Relaxed structures from a DFT study of an ordered monolayer of the silanetriol C4H12O3Si (O-H* + R-Si(OH)3 → O-Si(OH)2R* + H2O, R = butyl) on α-cristobalite SiO2(101) with 4.9 single silanols per nm²

They can include metastable forms, forms that only their symmetry keeps from distorting, and reference structures, such as a clean host or a free molecule. Many lattices were held, and may come from another functional. Learned potentials proposed many of the starting structures, and made any amorphous part.

A slab (8 C, 24 H, 20 O and 10 Si atoms), relaxed in rev-vdW-DF2 with the first 10 atoms held:
62
Lattice="3.7273 -3.173 0 5.4021 6.3459 0 0 0 36" pbc="T T F"
H 7.08 2.814 1
H 1.73 0.184 1.474
O 5.86 1.102 2.332
Si 6.589 2.542 2.355
Si 2.254 0.294 2.843
O 5.539 3.691 2.774
O 3.727 -0.357 2.898
Si 5.232 0.017 3.345
O 2.383 1.84 3.29
O 7.806 2.577 3.414
O 1.287 -0.492 3.897
Si 5.38 4.891 3.859
O 5.242 0.62 4.867
O 5.196 4.261 5.34
Si 4.822 0.358 6.419
O 4.176 -1.118 6.569
O 7.441 3.706 6.707
Si 5.956 4.359 6.776
O 3.712 1.449 6.899
O 0.71 -0.444 7.279
Si 3.473 -2.307 7.411
O 6.128 0.506 7.389
O 5.056 3.533 7.829
Si 3.642 2.747 7.885
O 3.264 -1.936 8.995
O 3.382 2.357 9.448
H 2.099 -0.462 9.701
H 5.594 -0.069 10.052
O 4.568 5.246 10.146
Si 3.726 -2.845 10.337
O 1.617 0.096 10.348
H 5.067 4.396 10.289
H 6.606 2.427 10.436
O 4.757 0.249 10.464
Si 4.373 1.815 10.697
O 5.711 2.794 10.677
H 7.514 4.405 11.915
C 3.203 -2.106 11.955
H 3.663 -1.115 12.088
H 2.563 1.48 12.306
C 3.485 2.087 12.299
H 3.158 3.145 12.334
H 4.769 5.483 12.974
C 8.941 3.313 13.137
H 0.905 -0.02 13.197
H 4.652 0.708 13.518
C 4.352 1.774 13.53
H 5.293 2.356 13.484
H 7.349 4.025 14.412
C 3.04 -2.482 14.476
H 3.487 -1.483 14.644
C 3.64 2.082 14.849
H 3.32 3.141 14.842
H 2.71 1.484 14.908
H 4.572 5.126 15.517
H 0.724 -0.385 15.747
C 8.765 2.944 15.653
H 5.442 2.406 16.032
H 4.804 0.748 16.125
C 4.514 1.811 16.072
H 8.401 3.357 16.606
H 3.994 2.064 17.01

A slab (8 C, 24 H, 20 O and 10 Si atoms), relaxed in rev-vdW-DF2 with the first 10 atoms held:
62
Lattice="3.7273 -3.173 0 5.4021 6.3459 0 0 0 36" pbc="T T F"
H 7.08 2.814 1
H 1.73 0.184 1.474
O 5.86 1.102 2.332
Si 6.589 2.542 2.355
Si 2.254 0.294 2.843
O 5.539 3.691 2.774
O 3.727 -0.357 2.898
Si 5.232 0.017 3.345
O 2.383 1.84 3.29
O 7.806 2.577 3.414
O 1.289 -0.491 3.895
Si 5.384 4.892 3.86
O 5.209 0.605 4.875
O 5.213 4.261 5.338
O 4.151 -1.282 6.429
Si 4.754 0.224 6.395
O 7.387 3.631 6.822
Si 5.9 4.283 6.813
O 3.604 1.24 6.948
Si 3.454 -2.362 7.428
O 6.036 0.334 7.395
O 6.031 5.801 7.387
O 4.953 3.37 7.734
Si 3.559 2.581 7.876
O 3.434 -1.85 8.981
O 3.405 2.212 9.462
H 1.462 0.48 9.802
H 6.519 3.055 9.931
O 6.375 4.038 9.987
H 4.694 4.638 10.018
O 7.435 1.562 10.148
H 4.559 0.855 10.194
Si 2.418 -1.548 10.291
O 2.077 0.041 10.422
Si 3.018 3.312 10.676
O 5.133 0.335 10.801
H 3.806 -3.006 11.707
C 3.172 -2.123 11.885
H 3.855 -1.329 12.231
H 4.712 2.392 12.168
C 3.714 2.834 12.33
H 6.868 3.087 12.617
H 2.649 0.975 12.719
H 3.895 3.798 12.848
C 7.534 3.897 12.969
H 6.877 4.77 13.15
C 2.88 1.92 13.239
H 5.634 -0.771 13.449
H 5.14 5.796 14.089
C 8.187 3.474 14.285
H 4.515 1.057 14.352
H 3.431 -2.052 14.647
C 3.588 1.624 14.563
H 6.575 2.219 15.048
H 3.913 2.575 15.025
H 2.343 -0.087 15.096
C 7.179 3.085 15.365
C 2.715 0.847 15.547
H 6.481 3.913 15.577
H 1.835 1.441 15.846
H 7.68 2.819 16.309
H 3.268 0.583 16.462

A slab (8 C, 24 H, 20 O and 10 Si atoms), relaxed in rev-vdW-DF2 with the first 10 atoms held:
62
Lattice="3.7273 -3.173 0 5.4021 6.3459 0 0 0 36" pbc="T T F"
H 7.08 2.814 1
H 1.73 0.184 1.474
O 5.86 1.102 2.332
Si 6.589 2.542 2.355
Si 2.254 0.294 2.843
O 5.539 3.691 2.774
O 3.727 -0.357 2.898
Si 5.232 0.017 3.345
O 2.383 1.84 3.29
O 7.806 2.577 3.414
O 1.291 -0.495 3.895
Si 5.382 4.892 3.863
O 5.226 0.611 4.871
O 5.197 4.279 5.351
O 4.345 -1.378 6.418
Si 4.873 0.153 6.395
O 7.463 3.731 6.707
Si 5.939 4.269 6.8
O 3.712 1.105 7.038
O 6.212 0.283 7.317
Si 3.502 -2.352 7.422
O 5.959 5.741 7.491
O 5.122 3.22 7.72
Si 3.685 2.51 7.863
O 3.402 -1.704 8.905
O 3.46 2.186 9.47
H 5.646 4.408 9.843
H 2.463 0.778 9.896
O 7.506 1.555 9.88
H 6.999 2.423 9.906
O 6.494 3.97 10.099
H 4.701 0.911 10.237
Si 2.495 -1.493 10.285
O 2.063 0.07 10.445
Si 3.135 3.403 10.621
O 5.245 0.351 10.833
H 8.683 3.076 11.732
C 3.211 -2.175 11.852
H 5.019 2.66 11.91
H 4.24 -1.826 12.004
C 4.015 3.011 12.206
H 3.048 1.118 12.704
H 4.188 3.988 12.696
H 6.727 4.943 12.718
C 2.294 -1.82 13.054
C 3.384 2.037 13.217
H 5.146 -0.237 13.315
H 6.879 2.559 13.365
H 2.766 -1.017 13.647
H 4.166 1.723 13.931
C 5.952 -0.529 14.008
C 7.407 3.328 13.959
H 8.364 2.873 14.273
H 6.297 0.405 14.491
H 1.297 0.765 14.611
H 5.58 4.063 14.9
C 1.683 1.69 15.071
C 6.57 3.672 15.189
H 4.588 -1.026 15.646
H 2.474 1.402 15.784
H 6.405 2.787 15.824
H 7.066 4.44 15.805

A slab (4 C, 14 H, 18 O and 9 Si atoms), relaxed in rev-vdW-DF2 with the first 10 atoms held:
45
Lattice="3.7273 -3.173 0 5.4021 6.3459 0 0 0 36" pbc="T T F"
H 7.08 2.814 1
H 1.73 0.184 1.474
O 5.86 1.102 2.332
Si 6.589 2.542 2.355
Si 2.254 0.294 2.843
O 5.539 3.691 2.774
O 3.727 -0.357 2.898
Si 5.232 0.017 3.345
O 2.383 1.84 3.29
O 7.806 2.577 3.414
O 1.285 -0.494 3.896
Si 5.379 4.885 3.867
O 5.235 0.674 4.839
O 5.205 4.248 5.353
Si 4.768 0.452 6.38
O 4.075 -1.015 6.484
O 3.696 1.584 6.843
O 7.389 3.728 6.846
Si 5.912 4.411 6.816
O 0.717 -0.36 7.178
Si 3.481 -2.232 7.375
O 6.056 0.599 7.364
Si 3.557 2.84 7.886
O 4.946 3.697 7.91
O 3.521 -1.912 8.96
O 3.147 2.384 9.398
H 1.371 0.065 9.483
H 3.669 1.645 9.831
H 5.295 -0.074 10.13
Si 3.228 -1.039 10.341
O 1.749 -0.356 10.278
O 4.362 0.184 10.35
H 8.264 2.353 10.826
H 6.805 3.139 11.456
C 7.865 2.919 11.687
C 3.249 -2.113 11.847
H 3.881 3.302 11.931
H 4.294 -2.332 12.12
H 6.126 0.881 12.562
H 2.822 -1.511 12.672
C 3.468 3.884 12.771
C 7.941 2.035 12.934
H 5.279 5.012 13.162
H 3.54 3.265 13.678
H 7.538 2.592 13.8

A slab (4 C, 14 H, 18 O and 9 Si atoms), relaxed in rev-vdW-DF2 with the first 10 atoms held:
45
Lattice="3.7273 -3.173 0 5.4021 6.3459 0 0 0 36" pbc="T T F"
H 7.08 2.814 1
H 1.73 0.184 1.474
O 5.86 1.102 2.332
Si 6.589 2.542 2.355
Si 2.254 0.294 2.843
O 5.539 3.691 2.774
O 3.727 -0.357 2.898
Si 5.232 0.017 3.345
O 2.383 1.84 3.29
O 7.806 2.577 3.414
O 1.285 -0.492 3.896
Si 5.38 4.887 3.865
O 5.231 0.659 4.844
O 5.218 4.259 5.355
Si 4.831 0.496 6.41
O 4.164 -0.966 6.636
O 7.46 3.764 6.755
Si 5.977 4.432 6.79
O 3.762 1.637 6.855
O 0.78 -0.339 7.166
O 6.167 0.694 7.321
Si 3.518 -2.235 7.398
Si 3.631 2.908 7.878
O 5.046 3.725 7.919
O 3.419 -2.052 9.008
O 3.198 2.478 9.392
H 1.309 -0.087 9.483
H 3.677 1.682 9.774
H 5.326 -0.056 9.948
O 4.374 0.198 10.075
Si 3.268 -1.024 10.305
O 1.794 -0.321 10.295
H 6.414 3.308 11.034
H 4.965 5.567 11.429
C 3.5 -1.856 11.945
H 6.605 0.904 11.858
H 4.587 -1.919 12.124
C 6.739 3.07 12.065
C 8.265 3.106 12.154
H 5.089 1.666 12.391
C 6.184 1.709 12.483
H 3.103 -1.14 12.691
H 6.311 3.861 12.707
H 8.563 2.735 13.153
H 6.447 1.486 13.531

A slab (4 C, 14 H, 18 O and 9 Si atoms), relaxed in rev-vdW-DF2 with the first 10 atoms held:
45
Lattice="3.7273 -3.173 0 5.4021 6.3459 0 0 0 36" pbc="T T F"
H 7.08 2.814 1
H 1.73 0.184 1.474
O 5.86 1.102 2.332
Si 6.589 2.542 2.355
Si 2.254 0.294 2.843
O 5.539 3.691 2.774
O 3.727 -0.357 2.898
Si 5.232 0.017 3.345
O 2.383 1.84 3.29
O 7.806 2.577 3.414
O 1.286 -0.492 3.896
Si 5.38 4.888 3.865
O 5.228 0.655 4.844
O 5.218 4.269 5.36
Si 4.789 0.507 6.401
O 4.104 -0.947 6.629
O 3.726 1.668 6.807
O 7.421 3.77 6.822
Si 5.944 4.451 6.811
O 0.75 -0.319 7.183
O 6.105 0.7 7.34
Si 3.491 -2.214 7.427
Si 3.585 2.912 7.861
O 4.982 3.753 7.918
O 3.44 -2.006 9.036
O 3.159 2.428 9.358
H 1.377 0 9.499
H 3.673 1.656 9.747
H 5.351 -0.05 9.979
O 4.408 0.216 10.146
Si 3.288 -0.999 10.349
O 1.835 -0.251 10.322
H 6.677 2.102 10.355
H 6.356 3.849 10.475
C 6.25 2.889 11.001
H 5.172 2.7 11.103
H 5.157 5.582 11.57
C 3.523 -1.81 12.003
H 4.61 -1.755 12.189
C 8.45 3.102 12.308
C 6.934 2.896 12.366
H 3.059 -1.104 12.722
H 6.736 1.93 12.865
H 6.478 3.672 13.01
H 5.153 5.988 13.285
